Relaxed structures from a DFT study of these cases:
- the reaction Hf* + F* + CH4(g) → Hf(CH3)* + HF(g) at a top Hf atom (originally bonded to 6 F) on amorphous HfF4
- the reaction Hf(CH3)* + 3 F* → Hf vacancy + HfF3(CH3)(g) at a top Hf atom (originally bonded to 6 F) on amorphous HfF4
- the reaction Hf* + 4 F* → Hf vacancy + HfF4(g) at a top Hf atom (originally bonded to 6 F) on amorphous HfF4
- the reaction Hf* + 4 F* + CH4(g) → Hf vacancy + HfF3(CH3)(g) + HF(g) at a top Hf atom (originally bonded to 6 F) on amorphous HfF4
- the reaction Hf* + F* + Al(CH3)3(g) → Hf(CH3)* + AlF(CH3)2(g) at a top Hf atom (originally bonded to 6 F) on amorphous HfF4
- the reaction Hf* + 4 F* + Al(CH3)3(g) → Hf vacancy + HfF3(CH3)(g) + AlF(CH3)2(g) at a top Hf atom (originally bonded to 6 F) on amorphous HfF4
- a top Hf atom (originally bonded to 6 F) carrying 1 CH3 (the surface has 1 F fewer) on amorphous HfF4

They can include metastable forms and reference structures, such as a clean host or a free molecule. Learned potentials proposed many of the starting structures, and made any amorphous part.

A slab (CF83H3Hf21), relaxed in r2SCAN+rVV10 with the first 41 atoms held:
108
Lattice="11.8 0 0 0 11.8 0 0 0 30" pbc="T T F"
F 5.717 9.584 6
F 1.492 7.548 6.907
F 9.397 2.659 7.144
F 1.214 11.111 7.293
F 5.964 4.958 7.647
F 2.848 3.16 7.697
F 9.274 11.02 7.718
F 5.382 11.571 7.737
F 3.58 6.214 7.822
F 3.494 8.928 7.803
Hf 5.394 9.531 7.841
F 5.854 7.575 8.051
F 11.416 1.073 8.326
F 5.754 2.096 8.572
F 0.294 3.442 8.555
F 7.288 9.639 8.612
F 8.407 6.707 8.658
Hf 2.073 7.484 8.687
Hf 10.201 2.698 8.822
F 10.072 4.825 8.817
F 11.653 7.276 8.796
F 3.118 0.094 8.944
F 1.584 5.478 9.087
Hf 5.205 5.897 9.073
Hf 1.021 11.507 9.11
F 1.482 9.423 9.271
Hf 2.189 3.504 9.42
Hf 8.826 10.73 9.517
Hf 5.036 0.693 9.615
F 9.318 0.978 9.594
F 9.474 8.8 9.646
Hf 9.971 6.732 9.745
F 4.931 10.3 9.732
F 11.016 10.793 9.744
F 8.427 3.249 9.844
F 3.878 7.447 9.807
F 1.375 1.622 9.867
F 7.02 11.754 9.894
F 3.743 4.77 10.005
F 3.712 2.307 10.123
F 6.196 4.356 10.172
F 6.274 6.846 10.535
F 10.86 2.777 10.878
F 1.655 7.318 10.863
F 10.917 5.336 11
F 1.724 11.216 11.13
F 6.023 1.929 11.171
F 11.09 7.792 11.216
F 1.287 3.817 11.307
F 8.683 6.642 11.328
F 4.155 0.237 11.48
Hf 7.344 3.403 11.538
F 7.404 8.903 11.543
F 9.027 11.042 11.601
F 8.415 1.655 12.02
F 11.291 0.412 12.109
F 9.15 4.096 12.217
F 6.868 5.172 12.377
Hf 11.325 3.992 12.489
Hf 6.983 7.279 12.499
F 2.304 9.223 12.495
F 4.942 7.173 12.648
Hf 0.785 7.781 12.621
F 11.596 9.602 12.808
Hf 2.891 11.144 12.79
F 0.599 5.721 12.855
F 4.637 10.086 12.868
F 2.377 1.354 13.045
Hf 9.68 0.484 13.116
F 4.18 4.453 13.285
F 10.505 2.386 13.461
F 6.802 2.957 13.505
F 2.512 6.928 13.522
F 10.825 7.4 13.606
F 1.104 3.377 13.744
F 4.619 1.513 13.797
F 8.46 6.929 13.858
F 6.69 8.807 13.938
F 6.544 11.539 13.95
F 9.493 10.421 14.04
F 1.296 11.05 14.089
F 10.444 4.863 14.218
Hf 3.083 2.899 14.315
F 6.133 6.228 14.467
Hf 4.158 6.269 14.508
F 8.372 1.205 14.618
F 0.947 8.514 14.676
F 10.951 0.278 14.771
F 3.603 11.028 14.782
F 4.241 8.391 14.865
Hf 5.431 10.069 14.899
Hf 11.422 10.064 14.903
Hf 6.373 1.658 15.042
F 2.779 4.746 15.155
Hf 9.989 6.525 15.348
F 4.895 3.105 15.458
F 10.207 8.557 15.727
F 2.493 1.956 15.813
F 5.549 0.127 16.075
H 7.802 5.123 16.349
F 11.48 6.142 16.429
F 4.278 6.343 16.382
F 6.204 9.438 16.496
F 7.131 2.393 16.59
C 8.328 6.035 16.657
H 7.571 6.826 16.683
F 0.188 10.407 16.654
H 8.68 5.872 17.681

A slab (CF83H3Hf21), relaxed in r2SCAN+rVV10 with the first 41 atoms held:
108
Lattice="11.8 0 0 0 11.8 0 0 0 30" pbc="T T F"
F 5.717 9.584 6
F 1.492 7.548 6.907
F 9.397 2.659 7.144
F 1.214 11.111 7.293
F 5.964 4.958 7.647
F 2.848 3.16 7.697
F 9.274 11.02 7.718
F 5.382 11.571 7.737
F 3.58 6.214 7.822
F 3.494 8.928 7.803
Hf 5.394 9.531 7.841
F 5.854 7.575 8.051
F 11.416 1.073 8.326
F 5.754 2.096 8.572
F 0.294 3.442 8.555
F 7.288 9.639 8.612
F 8.407 6.707 8.658
Hf 2.073 7.484 8.687
Hf 10.201 2.698 8.822
F 10.072 4.825 8.817
F 11.653 7.276 8.796
F 3.118 0.094 8.944
F 1.584 5.478 9.087
Hf 5.205 5.897 9.073
Hf 1.021 11.507 9.11
F 1.482 9.423 9.271
Hf 2.189 3.504 9.42
Hf 8.826 10.73 9.517
Hf 5.036 0.693 9.615
F 9.318 0.978 9.594
F 9.474 8.8 9.646
Hf 9.971 6.732 9.745
F 4.931 10.3 9.732
F 11.016 10.793 9.744
F 8.427 3.249 9.844
F 3.878 7.447 9.807
F 1.375 1.622 9.867
F 7.02 11.754 9.894
F 3.743 4.77 10.005
F 3.712 2.307 10.123
F 6.196 4.356 10.172
F 6.252 6.862 10.548
F 10.857 2.776 10.878
F 1.644 7.308 10.861
F 10.919 5.345 11.006
F 1.728 11.205 11.126
F 6.025 1.935 11.165
F 11.089 7.802 11.199
F 1.276 3.828 11.302
F 8.702 6.646 11.342
F 4.161 0.221 11.479
F 7.43 8.936 11.46
Hf 7.338 3.416 11.552
F 9.026 11.047 11.6
F 8.411 1.664 12.024
F 11.289 0.412 12.11
F 9.146 4.104 12.209
F 6.869 5.194 12.41
Hf 7.032 7.322 12.443
Hf 11.321 3.983 12.492
F 2.291 9.205 12.491
Hf 0.767 7.761 12.623
F 11.588 9.59 12.81
F 4.647 10.046 12.849
Hf 2.901 11.115 12.785
F 0.577 5.715 12.894
F 5.085 7.047 12.863
F 2.352 1.31 13.03
Hf 9.675 0.485 13.117
F 4.02 4.399 13.298
F 10.491 2.384 13.461
F 6.775 2.953 13.503
F 2.527 6.915 13.474
F 10.743 7.389 13.557
F 1.084 3.352 13.738
F 4.604 1.471 13.782
F 8.338 6.839 13.916
F 6.745 8.809 13.891
F 6.547 11.535 13.919
F 9.488 10.421 14.041
F 1.311 11.006 14.1
F 10.421 4.843 14.218
Hf 3.054 2.832 14.323
F 8.368 1.2 14.615
Hf 4.039 6.218 14.672
F 0.907 8.459 14.665
F 10.962 0.27 14.762
F 3.625 10.997 14.768
F 5.882 5.774 14.914
F 4.313 8.377 14.878
Hf 5.464 10.051 14.882
Hf 11.419 10.056 14.9
Hf 6.36 1.642 15.035
F 2.753 4.637 15.272
Hf 9.992 6.515 15.341
F 4.848 3.017 15.486
F 10.198 8.547 15.707
F 2.432 1.861 15.8
F 5.565 0.09 16.064
F 11.523 6.146 16.365
F 6.321 9.431 16.441
H 7.88 5.12 16.492
F 3.714 6.585 16.487
F 7.122 2.377 16.58
C 8.396 6.057 16.733
F 0.186 10.378 16.653
H 7.621 6.831 16.753
H 8.799 5.956 17.747

A slab (CF83H3Hf21), relaxed in r2SCAN+rVV10 with the first 41 atoms held:
108
Lattice="11.8 0 0 0 11.8 0 0 0 30" pbc="T T F"
F 5.717 9.584 6
F 1.492 7.548 6.907
F 9.397 2.659 7.144
F 1.214 11.111 7.293
F 5.964 4.958 7.647
F 2.848 3.16 7.697
F 9.274 11.02 7.718
F 5.382 11.571 7.737
F 3.58 6.214 7.822
F 3.494 8.928 7.803
Hf 5.394 9.531 7.841
F 5.854 7.575 8.051
F 11.416 1.073 8.326
F 5.754 2.096 8.572
F 0.294 3.442 8.555
F 7.288 9.639 8.612
F 8.407 6.707 8.658
Hf 2.073 7.484 8.687
Hf 10.201 2.698 8.822
F 10.072 4.825 8.817
F 11.653 7.276 8.796
F 3.118 0.094 8.944
F 1.584 5.478 9.087
Hf 5.205 5.897 9.073
Hf 1.021 11.507 9.11
F 1.482 9.423 9.271
Hf 2.189 3.504 9.42
Hf 8.826 10.73 9.517
Hf 5.036 0.693 9.615
F 9.318 0.978 9.594
F 9.474 8.8 9.646
Hf 9.971 6.732 9.745
F 4.931 10.3 9.732
F 11.016 10.793 9.744
F 8.427 3.249 9.844
F 3.878 7.447 9.807
F 1.375 1.622 9.867
F 7.02 11.754 9.894
F 3.743 4.77 10.005
F 3.712 2.307 10.123
F 6.196 4.356 10.172
F 6.268 6.85 10.53
F 10.858 2.767 10.881
F 1.656 7.329 10.862
F 10.91 5.322 10.995
F 1.717 11.215 11.13
F 6.026 1.933 11.169
F 1.289 3.796 11.307
F 8.672 6.634 11.311
F 11.08 7.761 11.251
F 4.146 0.243 11.476
Hf 7.344 3.411 11.543
F 7.405 8.915 11.511
F 9.024 11.049 11.602
F 8.414 1.66 12.022
F 11.291 0.394 12.129
F 9.15 4.096 12.227
F 6.865 5.182 12.383
Hf 11.33 3.987 12.485
Hf 6.982 7.298 12.482
F 2.304 9.228 12.496
Hf 0.806 7.772 12.632
F 4.947 7.161 12.667
F 0.632 5.706 12.817
F 11.571 9.563 12.824
Hf 2.885 11.155 12.789
F 4.634 10.105 12.863
F 2.371 1.363 13.037
Hf 9.672 0.487 13.122
F 4.173 4.453 13.29
F 10.514 2.382 13.461
F 6.792 2.957 13.505
F 2.518 6.927 13.546
F 10.896 7.329 13.681
F 4.61 1.501 13.803
F 1.106 3.384 13.753
F 8.457 6.988 13.813
F 6.676 8.826 13.913
F 9.488 10.424 14.045
F 6.552 11.547 13.958
F 1.268 11.068 14.068
F 10.463 4.863 14.221
Hf 3.085 2.899 14.312
F 6.134 6.216 14.518
Hf 4.172 6.268 14.534
F 8.374 1.223 14.622
F 0.978 8.553 14.681
F 10.934 0.28 14.794
F 3.576 11.012 14.782
F 4.249 8.396 14.863
Hf 5.424 10.078 14.896
Hf 11.418 10.072 14.907
Hf 6.372 1.66 15.05
F 2.789 4.737 15.173
Hf 9.998 6.511 15.364
F 4.899 3.108 15.455
F 10.194 8.548 15.722
F 2.49 1.961 15.813
F 5.512 0.133 16.064
H 0.879 6.377 16.231
F 8.579 5.922 16.439
F 4.194 6.392 16.409
F 6.226 9.461 16.481
F 7.114 2.333 16.629
C 11.707 6.092 16.645
F 0.175 10.387 16.667
H 11.764 5.026 16.893
H 11.6 6.631 17.595

A slab (CF83H3Hf21), relaxed in r2SCAN+rVV10 with the first 41 atoms held:
108
Lattice="11.8 0 0 0 11.8 0 0 0 30" pbc="T T F"
F 5.717 9.584 6
F 1.492 7.548 6.907
F 9.397 2.659 7.144
F 1.214 11.111 7.293
F 5.964 4.958 7.647
F 2.848 3.16 7.697
F 9.274 11.02 7.718
F 5.382 11.571 7.737
F 3.58 6.214 7.822
F 3.494 8.928 7.803
Hf 5.394 9.531 7.841
F 5.854 7.575 8.051
F 11.416 1.073 8.326
F 5.754 2.096 8.572
F 0.294 3.442 8.555
F 7.288 9.639 8.612
F 8.407 6.707 8.658
Hf 2.073 7.484 8.687
Hf 10.201 2.698 8.822
F 10.072 4.825 8.817
F 11.653 7.276 8.796
F 3.118 0.094 8.944
F 1.584 5.478 9.087
Hf 5.205 5.897 9.073
Hf 1.021 11.507 9.11
F 1.482 9.423 9.271
Hf 2.189 3.504 9.42
Hf 8.826 10.73 9.517
Hf 5.036 0.693 9.615
F 9.318 0.978 9.594
F 9.474 8.8 9.646
Hf 9.971 6.732 9.745
F 4.931 10.3 9.732
F 11.016 10.793 9.744
F 8.427 3.249 9.844
F 3.878 7.447 9.807
F 1.375 1.622 9.867
F 7.02 11.754 9.894
F 3.743 4.77 10.005
F 3.712 2.307 10.123
F 6.196 4.356 10.172
F 6.301 6.85 10.506
F 1.627 7.31 10.832
F 10.872 2.699 10.872
F 10.901 5.291 11.002
F 5.975 1.91 11.134
F 1.633 11.312 11.21
F 1.254 3.824 11.32
F 8.686 6.577 11.307
F 11.057 7.748 11.255
F 4.12 0.286 11.48
Hf 7.298 3.381 11.537
F 7.496 8.876 11.527
F 9.254 11.063 11.638
F 8.302 1.569 11.959
F 9.111 4.053 12.184
F 6.825 5.157 12.371
F 2.359 9.236 12.412
Hf 11.236 3.934 12.501
Hf 7.031 7.234 12.478
F 5.006 7.218 12.606
Hf 0.81 7.77 12.602
F 11.69 9.641 12.708
F 4.76 10.144 12.737
Hf 2.935 11.137 12.806
F 0.492 5.754 12.915
F 2.485 1.353 13.187
F 4.062 4.577 13.2
F 10.341 2.207 13.305
Hf 9.115 0.384 13.359
F 6.779 2.912 13.426
F 2.565 6.971 13.374
F 7.227 11.243 13.456
F 10.802 7.614 13.691
F 11.053 0.042 13.812
F 0.986 3.317 13.753
F 8.508 6.735 13.812
F 6.89 8.715 13.932
F 4.66 1.884 14.139
F 10.365 4.803 14.186
F 1.462 10.94 14.205
Hf 3.017 3.107 14.338
F 9.398 10.344 14.408
F 6.131 6.24 14.479
Hf 4.173 6.393 14.497
F 1.035 8.495 14.636
F 4.421 8.527 14.722
Hf 5.731 10.217 14.656
F 3.872 11.161 14.677
Hf 11.438 9.997 14.79
F 8.283 1.325 14.891
F 2.603 4.983 15.036
Hf 9.999 6.543 15.344
F 6.081 0.28 15.473
Hf 6.323 2.387 15.484
F 4.819 3.814 15.474
F 7.658 3.713 15.755
F 10.505 8.503 15.902
F 2.569 2.302 15.96
F 11.387 5.865 16.417
F 4.107 6.575 16.361
F 6.253 9.631 16.359
F 11.672 10.96 16.376
H 7.68 7.495 16.528
H 7.798 5.756 16.796
C 8.377 6.683 16.758
F 6.008 2.143 17.316
H 8.785 6.866 17.759
